Relaxed structures from a DFT study of interstitial Ni at the As core of the 90° Shockley partial in GaAs (F-43m)

They can include metastable forms and reference structures, such as a clean host or a free molecule. Learned potentials proposed many of the starting structures, and made any amorphous part.

The defect in the dipole's cell (As288Ga288Ni, charge +1, net moment 1 μB), relaxed in r2SCAN:
577
Lattice="19.6274 -19.6999 0.0151 21.968 19.6999 -0.0305 0 0 16.0337" pbc="T T T"
Ga 22.727 -15.992 0.009
As 22.627 -13.536 0.006
Ga 18.004 -12.709 0.009
As 10.981 -10.261 0.016
As 17.971 -10.25 0.007
As 24.881 -10.234 0.001
Ga 20.29 -9.434 0.006
As 20.322 -6.975 0.006
As 27.203 -6.989 0.003
Ga 22.639 -6.153 0.005
Ga 29.507 -6.2 0.024
Ga 8.598 -6.122 0.014
Ga 15.702 -6.144 0
As 36.238 -3.807 -0.004
As 8.507 -3.663 0.016
As 15.825 -3.686 -0.003
As 22.754 -3.693 0.004
As 29.569 -3.743 0.022
Ga 3.814 -2.869 0.011
Ga 18.185 -2.871 0.002
Ga 25.071 -2.865 0
As 18.521 -0.425 0.001
Ga 1.116 0.42 0.014
As 35.467 2.817 0.009
As 21.132 2.871 -0.004
As 14.352 3.001 -0.006
Ga 30.575 3.583 0.038
Ga 23.462 3.709 -0.006
Ga 37.771 3.708 -0.008
Ga 16.637 3.753 -0.002
As 30.605 6.08 0.01
As 16.708 6.187 0.005
As 23.578 6.163 -0.005
Ga 32.94 6.948 -0.01
Ga 19.003 6.992 -0.003
Ga 25.907 6.977 -0.001
As 12.134 9.413 -0.011
As 19.024 9.437 0.002
As 25.946 9.438 -0.005
Ga 14.429 10.211 0.023
Ga 21.32 10.265 -0.008
Ga 28.272 10.26 0.006
As 21.283 12.72 -0.011
As 28.248 12.725 -0.009
Ga 16.693 13.456 -0.006
Ga 23.585 13.543 -0.015
As 23.477 15.999 -0.024
Ga 18.857 16.795 -0.017
As 3.462 -0.416 0.067
Ga 7.902 0.413 0.063
As 14.404 12.65 0.064
Ga 31.886 -3.03 0.238
Ga 13.889 0.618 0.257
As 32.482 -0.67 0.846
Ga 11.63 0.614 1.319
As 34.782 -0.643 1.791
Ga 12.177 -6.059 1.943
As 12.236 -3.574 1.856
Ga 24.306 0.427 1.939
As 10.966 2.933 1.899
Ga 8.704 7.012 1.948
As 16.997 -16.818 2.013
Ga 19.297 -15.982 2.015
As 19.175 -13.531 2.01
As 26.047 -13.504 1.99
Ga 14.474 -12.748 2.012
Ga 21.479 -12.711 2.008
As 14.467 -10.265 2.006
As 21.441 -10.258 2.007
As 28.307 -10.258 1.992
Ga 30.616 -9.51 2.004
Ga 9.817 -9.397 2.023
Ga 16.802 -9.435 2.013
Ga 23.743 -9.432 2.008
As 30.609 -7.084 2.012
As 16.839 -6.967 2.018
As 23.769 -6.98 2.007
As 9.829 -6.904 2.012
Ga 19.176 -6.154 2.012
Ga 26.074 -6.174 2.004
As 5.026 -3.672 2.023
As 19.299 -3.694 2.018
As 26.164 -3.717 2.001
Ga 35.128 -3.065 2.028
Ga 21.635 -2.86 2.005
Ga 28.469 -2.932 2.017
Ga 14.676 -2.818 1.98
As 28.791 -0.475 1.953
As 21.955 -0.411 1.988
Ga 17.486 0.421 2.026
Ga 39.295 0.431 1.975
As 4.241 2.873 1.998
As 17.709 2.874 2.004
As 24.63 2.873 1.984
Ga 34.161 3.564 2.002
Ga 20.014 3.702 2.003
Ga 27.006 3.672 1.99
Ga 6.493 3.758 1.961
Ga 13.209 3.823 1.973
As 27.087 6.139 1.994
As 34.104 6.067 1.988
As 13.269 6.239 2.003
As 20.125 6.156 2.002
Ga 29.439 6.931 2.023
Ga 15.574 6.987 2.009
Ga 22.433 6.989 2
As 15.581 9.421 2.023
As 22.471 9.446 1.999
As 29.464 9.422 2.003
Ga 17.873 10.237 2.009
Ga 24.785 10.271 1.998
As 17.837 12.683 2.01
As 24.761 12.732 1.993
Ga 20.12 13.522 1.997
Ga 27.079 13.566 1.997
As 20.013 15.975 1.986
Ga 22.292 16.814 1.98
As 21.981 19.272 1.984
Ga 32.898 -6.321 2.123
Ga 7.346 -2.802 2.06
As 15.189 -0.403 2.062
Ga 4.646 0.428 2.06
As 31.705 2.769 2.115
As 7.032 -0.347 2.2
As 32.872 -3.897 2.254
Ga 31.031 0.401 2.481
As 11.754 -0.366 3.652
Ga 11.179 -2.761 3.914
As 38.107 -0.431 3.922
Ga 27.643 0.402 3.905
Ga 35.733 0.413 3.892
Ga 9.858 3.807 3.931
As 9.846 6.235 3.946
As 20.449 -16.823 4.017
Ga 22.736 -15.989 4.018
As 15.681 -13.542 4.011
As 22.622 -13.541 4.013
Ga 18.004 -12.717 4.012
Ga 24.911 -12.719 4.008
As 10.983 -10.265 4.021
As 17.974 -10.258 4.012
As 24.867 -10.274 4.009
Ga 27.161 -9.478 4
Ga 13.306 -9.391 4.002
Ga 20.292 -9.44 4.011
As 20.327 -6.983 4.01
As 27.159 -7.045 4.007
As 13.324 -6.902 3.982
Ga 29.468 -6.337 4.014
Ga 22.64 -6.154 4.008
Ga 15.68 -6.113 4.019
Ga 8.672 -6.012 4.022
As 29.459 -3.922 4.004
As 36.255 -3.784 4.049
As 22.756 -3.698 4.004
As 15.773 -3.645 4.03
As 8.697 -3.502 4.027
Ga 3.789 -2.881 4.017
Ga 18.154 -2.851 4.017
Ga 25.07 -2.876 4
As 3.457 -0.425 4.017
As 25.34 -0.422 3.974
Ga 1.138 0.425 3.997
Ga 20.854 0.424 4.02
As 28.148 2.827 4.016
As 14.283 2.878 3.961
As 21.146 2.873 4.001
As 35.426 2.854 3.992
As 7.575 2.995 3.989
Ga 16.577 3.692 4.002
Ga 23.48 3.706 3.99
Ga 37.762 3.701 3.976
As 16.678 6.145 4.013
As 23.593 6.166 3.997
Ga 32.943 6.942 3.999
Ga 12.137 7.018 4.006
Ga 18.979 6.964 4.005
Ga 25.925 6.987 3.996
As 12.131 9.442 4.012
As 19.011 9.414 4.009
As 25.969 9.457 3.996
Ga 14.443 10.185 4.042
Ga 21.308 10.252 4.004
Ga 28.301 10.294 3.999
As 21.274 12.707 4.001
As 28.307 12.78 3.993
Ga 16.698 13.469 4.027
Ga 23.575 13.532 3.995
As 23.46 15.986 3.987
Ga 18.864 16.814 3.986
As 18.504 -0.407 4.07
Ga 14.054 0.41 4.053
Ga 30.573 3.614 4.113
As 30.597 6.099 4.061
As 14.432 12.61 4.085
Ga 31.671 -3.053 4.242
Ga 8.061 0.609 4.274
As 31.143 -0.648 4.777
Ga 10.316 0.606 5.342
As 28.84 -0.626 5.771
As 34.8 -0.479 5.926
Ga 39.267 0.423 5.935
As 10.941 2.927 5.912
As 16.973 -16.822 6.012
Ga 19.282 -15.992 6.017
As 19.167 -13.538 6.019
As 26.046 -13.502 6.025
Ga 14.515 -12.7 6.015
Ga 21.473 -12.72 6.019
As 21.433 -10.265 6.017
As 28.31 -10.259 6.004
As 14.488 -10.233 6.003
Ga 30.612 -9.486 6.032
Ga 9.818 -9.396 6.023
Ga 16.819 -9.423 6.014
Ga 23.734 -9.443 6.011
As 30.607 -7.058 6.04
As 16.854 -6.963 6.009
As 23.755 -6.994 6.014
As 9.828 -6.905 6.024
Ga 19.187 -6.152 6.012
Ga 26.059 -6.205 6.013
Ga 12.174 -6.058 6.005
As 26.122 -3.759 6.012
As 5.004 -3.701 6.012
As 19.31 -3.696 6.008
As 12.226 -3.568 6.003
Ga 28.421 -3.032 5.988
Ga 21.645 -2.865 6.009
Ga 35.085 -2.946 6.022
Ga 7.313 -2.824 6.013
As 21.97 -0.417 6.014
Ga 4.482 0.425 6.048
Ga 24.289 0.439 5.991
As 4.238 2.882 6.011
As 17.687 2.868 6.01
As 24.611 2.883 6.002
Ga 13.231 3.722 5.974
Ga 20.004 3.691 5.999
Ga 26.971 3.696 5.99
Ga 34.247 3.693 6.032
Ga 6.501 3.76 6.019
As 20.12 6.148 6.008
As 13.256 6.168 5.996
As 27.076 6.158 6.007
As 34.16 6.155 6.003
Ga 8.709 7.005 5.967
Ga 15.555 6.961 6.022
Ga 22.431 6.979 5.999
Ga 29.419 6.975 6.036
As 15.576 9.401 6.046
As 22.468 9.437 6.004
As 29.456 9.451 6.013
Ga 17.871 10.218 6.016
Ga 24.783 10.259 5.999
As 17.845 12.662 6.02
As 24.753 12.718 5.996
Ga 20.121 13.528 6.005
Ga 27.069 13.543 5.991
As 20.013 15.986 5.996
Ga 22.295 16.824 5.992
As 21.99 19.285 5.968
Ga 32.904 -6.299 6.092
Ga 14.637 -2.788 6.056
As 6.769 -0.408 6.097
Ga 17.32 0.424 6.069
As 31.916 2.828 6.134
As 32.875 -3.867 6.168
As 14.926 -0.336 6.197
Ga 32.57 0.449 6.419
As 10.195 -0.394 7.658
Ga 10.822 -2.786 7.915
As 25.479 -0.424 7.936
Ga 27.867 0.402 7.898
Ga 35.937 0.398 7.889
Ga 9.873 3.778 7.931
As 20.439 -16.823 8.025
Ga 22.728 -15.991 8.026
As 15.69 -13.526 8.023
As 22.626 -13.536 8.023
Ga 18.009 -12.705 8.025
Ga 24.907 -12.677 8.017
As 10.982 -10.25 8.031
As 17.974 -10.246 8.023
As 24.88 -10.236 8.017
Ga 13.317 -9.415 8.011
Ga 20.292 -9.432 8.022
Ga 27.183 -9.438 8.008
As 20.324 -6.974 8.022
As 27.201 -6.992 8.018
As 13.354 -6.941 7.989
Ga 22.64 -6.153 8.019
Ga 29.506 -6.208 8.036
Ga 8.599 -6.122 8.03
Ga 15.704 -6.141 8.016
As 29.561 -3.754 8.026
As 36.229 -3.792 8.013
As 8.508 -3.662 8.033
As 15.826 -3.684 8.013
As 22.755 -3.693 8.017
Ga 3.816 -2.869 8.029
Ga 18.185 -2.87 8.018
Ga 25.073 -2.867 8.009
As 18.52 -0.425 8.017
As 38.234 -0.434 7.968
Ga 1.116 0.42 8.036
Ga 20.843 0.423 7.999
As 28.163 2.844 7.981
As 35.465 2.837 8.012
As 7.629 2.886 8.001
As 21.125 2.871 8.006
As 14.351 3.001 8.011
Ga 23.45 3.711 7.995
Ga 37.773 3.716 7.997
Ga 16.637 3.752 8.016
As 30.602 6.104 8.03
As 9.841 6.209 7.966
As 16.708 6.186 8.025
As 23.576 6.165 8.008
Ga 12.139 6.985 7.998
Ga 19.003 6.99 8.015
Ga 25.905 6.981 8.006
Ga 32.943 6.962 8.006
As 12.133 9.415 8.01
As 19.025 9.435 8.022
As 25.946 9.441 8.008
Ga 14.429 10.211 8.049
Ga 21.321 10.265 8.01
Ga 28.27 10.265 8.015
As 21.284 12.72 8.009
As 28.248 12.728 8.005
Ga 16.689 13.466 8.012
Ga 23.586 13.543 8.003
As 23.479 15.999 7.996
Ga 18.851 16.801 8
As 3.462 -0.416 8.088
Ga 7.903 0.413 8.081
Ga 30.562 3.612 8.074
As 14.403 12.651 8.094
Ga 31.875 -3.034 8.222
Ga 13.889 0.619 8.275
As 32.459 -0.643 8.672
Ga 11.631 0.614 9.337
As 34.722 -0.607 9.762
As 12.237 -3.572 9.873
As 10.967 2.934 9.918
As 16.991 -16.814 10.025
Ga 19.293 -15.982 10.03
As 19.174 -13.531 10.027
As 26.047 -13.502 10.007
Ga 14.494 -12.721 10.028
Ga 21.478 -12.712 10.025
As 21.44 -10.259 10.024
As 28.308 -10.254 10.009
As 14.478 -10.246 10.023
Ga 30.616 -9.501 10.024
Ga 9.82 -9.392 10.04
Ga 16.811 -9.424 10.03
Ga 23.741 -9.435 10.025
As 30.605 -7.072 10.033
As 16.844 -6.959 10.035
As 23.765 -6.984 10.023
As 9.829 -6.9 10.03
Ga 19.18 -6.15 10.029
Ga 26.068 -6.183 10.02
Ga 12.178 -6.057 9.96
As 5.027 -3.672 10.041
As 19.302 -3.691 10.034
As 26.147 -3.729 10.015
Ga 28.45 -2.966 10.024
Ga 35.101 -3.028 10.03
Ga 21.638 -2.859 10.02
Ga 14.677 -2.817 9.997
As 28.75 -0.519 9.958
As 21.957 -0.411 10
Ga 17.487 0.42 10.043
Ga 24.31 0.423 9.951
Ga 39.276 0.433 9.992
As 4.241 2.874 10.016
As 17.709 2.873 10.021
As 24.596 2.872 9.989
Ga 34.195 3.623 10.011
Ga 20.013 3.701 10.018
Ga 26.951 3.677 9.984
Ga 6.493 3.76 9.979
Ga 13.21 3.824 9.991
As 27.078 6.144 10.004
As 34.131 6.109 9.998
As 13.269 6.24 10.022
As 20.126 6.154 10.019
Ga 8.704 7.016 9.966
Ga 15.574 6.988 10.029
Ga 22.433 6.988 10.015
Ga 29.424 6.96 10.024
As 15.581 9.423 10.046
As 22.472 9.445 10.016
As 29.46 9.441 10.019
Ga 17.872 10.241 10.026
Ga 24.786 10.272 10.013
As 17.834 12.687 10.026
As 24.763 12.732 10.01
Ga 20.118 13.525 10.014
Ga 27.08 13.566 10.014
As 20.008 15.979 10.003
Ga 22.288 16.817 9.997
As 21.968 19.274 10.001
Ga 32.887 -6.286 10.141
Ga 7.347 -2.801 10.078
As 15.19 -0.403 10.08
Ga 4.647 0.428 10.079
As 31.787 2.826 10.089
As 7.033 -0.346 10.218
As 32.843 -3.848 10.27
Ga 30.997 0.36 10.287
As 11.755 -0.366 11.67
Ga 11.18 -2.761 11.932
As 38.071 -0.428 11.932
Ga 27.649 0.399 11.924
Ga 35.677 0.422 11.911
Ga 9.859 3.809 11.948
As 20.445 -16.822 12.033
Ga 22.734 -15.988 12.035
As 15.683 -13.541 12.028
As 22.622 -13.539 12.03
Ga 18.005 -12.716 12.03
Ga 24.912 -12.715 12.025
As 10.985 -10.259 12.04
As 17.975 -10.257 12.029
As 24.869 -10.27 12.026
Ga 27.164 -9.47 12.018
Ga 13.31 -9.387 12.021
Ga 20.293 -9.44 12.028
As 20.327 -6.982 12.028
As 27.163 -7.035 12.026
As 13.325 -6.898 12
Ga 29.472 -6.314 12.037
Ga 22.64 -6.155 12.026
Ga 15.682 -6.111 12.037
Ga 8.673 -6.012 12.041
As 29.457 -3.893 12.031
As 36.238 -3.768 12.05
As 22.755 -3.699 12.022
As 15.774 -3.644 12.047
As 8.698 -3.502 12.045
Ga 3.788 -2.88 12.034
Ga 18.156 -2.851 12.034
Ga 25.069 -2.876 12.02
As 3.453 -0.424 12.033
As 25.341 -0.422 11.988
Ga 1.132 0.425 12.011
Ga 20.858 0.422 12.036
As 28.072 2.839 12.006
As 14.285 2.877 11.978
As 21.141 2.872 12.019
As 35.427 2.864 12.004
As 7.576 2.996 12.006
Ga 16.581 3.69 12.02
Ga 23.47 3.705 12.009
Ga 30.431 3.739 11.987
Ga 37.763 3.7 11.992
As 16.681 6.143 12.03
As 9.847 6.237 11.963
As 23.591 6.165 12.014
Ga 32.972 6.949 12.016
Ga 12.138 7.022 12.023
Ga 18.981 6.963 12.022
Ga 25.92 6.99 12.01
As 12.13 9.448 12.03
As 19.013 9.414 12.024
As 25.968 9.459 12.013
Ga 21.31 10.251 12.02
Ga 28.298 10.299 12.021
As 21.274 12.707 12.016
As 28.307 12.783 12.012
Ga 16.69 13.482 12.036
Ga 23.575 13.532 12.011
As 23.459 15.987 12.003
Ga 18.851 16.821 11.998
As 18.507 -0.407 12.087
Ga 14.055 0.409 12.07
As 30.596 6.159 12.073
Ga 14.438 10.202 12.057
As 14.421 12.632 12.1
Ni 31.361 1.618 12.151
Ga 31.65 -2.969 12.264
Ga 8.062 0.61 12.291
As 31.118 -0.564 12.985
Ga 10.316 0.607 13.359
As 28.788 -0.615 13.834
Ga 39.253 0.42 13.944
As 10.942 2.927 13.928
As 16.968 -16.824 14.032
Ga 19.278 -15.994 14.036
As 19.165 -13.54 14.037
As 26.047 -13.5 14.042
Ga 14.512 -12.706 14.032
Ga 21.471 -12.721 14.037
As 21.433 -10.266 14.035
As 28.311 -10.255 14.022
As 14.486 -10.238 14.021
Ga 30.612 -9.478 14.049
Ga 9.819 -9.398 14.045
Ga 16.818 -9.425 14.031
Ga 23.733 -9.444 14.029
As 16.853 -6.965 14.027
As 23.753 -6.995 14.032
As 9.829 -6.906 14.043
Ga 19.186 -6.153 14.03
Ga 26.056 -6.206 14.032
Ga 12.175 -6.059 14.024
As 26.115 -3.761 14.036
As 5.003 -3.701 14.029
As 19.31 -3.697 14.027
As 12.227 -3.569 14.021
Ga 28.409 -3.026 14.024
Ga 35.092 -2.953 14.045
Ga 21.645 -2.866 14.027
Ga 7.312 -2.824 14.029
As 34.802 -0.499 13.971
As 21.971 -0.418 14.032
Ga 24.292 0.435 14.013
As 4.237 2.883 14.026
As 17.69 2.866 14.029
As 24.598 2.88 14.023
Ga 13.232 3.722 13.99
Ga 20.007 3.69 14.022
Ga 26.947 3.701 14.013
Ga 6.501 3.762 14.035
As 20.121 6.148 14.025
As 34.16 6.137 14.024
As 13.257 6.168 14.011
As 27.068 6.161 14.023
Ga 8.71 7.008 13.983
Ga 15.555 6.964 14.035
Ga 22.432 6.977 14.019
As 22.469 9.435 14.021
As 29.455 9.452 14.035
Ga 17.87 10.221 14.028
Ga 24.784 10.257 14.018
As 17.842 12.666 14.027
As 24.753 12.716 14.013
Ga 20.119 13.529 14.018
Ga 27.069 13.543 14.011
As 20.009 15.987 14.005
Ga 22.291 16.825 14.005
As 21.981 19.285 13.979
As 30.606 -7.048 14.06
Ga 32.895 -6.267 14.108
Ga 14.637 -2.788 14.074
As 6.769 -0.408 14.112
Ga 4.481 0.426 14.063
Ga 17.322 0.423 14.087
Ga 34.257 3.668 14.053
Ga 29.408 6.977 14.072
As 15.575 9.404 14.055
As 32.86 -3.827 14.183
As 14.927 -0.337 14.214
As 31.977 2.718 14.181
Ga 32.614 0.387 14.652
As 10.194 -0.394 15.674
Ga 10.821 -2.787 15.932
Ga 27.856 0.414 15.937
Ga 35.952 0.378 15.923
Ga 9.872 3.777 15.946
As 20.439 -16.824 16.041
As 15.685 -13.534 16.041
Ga 24.908 -12.677 16.034
Ga 13.314 -9.422 16.029
Ga 27.184 -9.436 16.026
As 13.353 -6.947 16.007
As 25.474 -0.422 15.968
As 38.248 -0.441 15.99
Ga 20.844 0.423 16.019
As 7.628 2.885 16.016
As 28.165 2.85 15.986
As 9.841 6.209 15.982
Ga 12.139 6.984 16.012
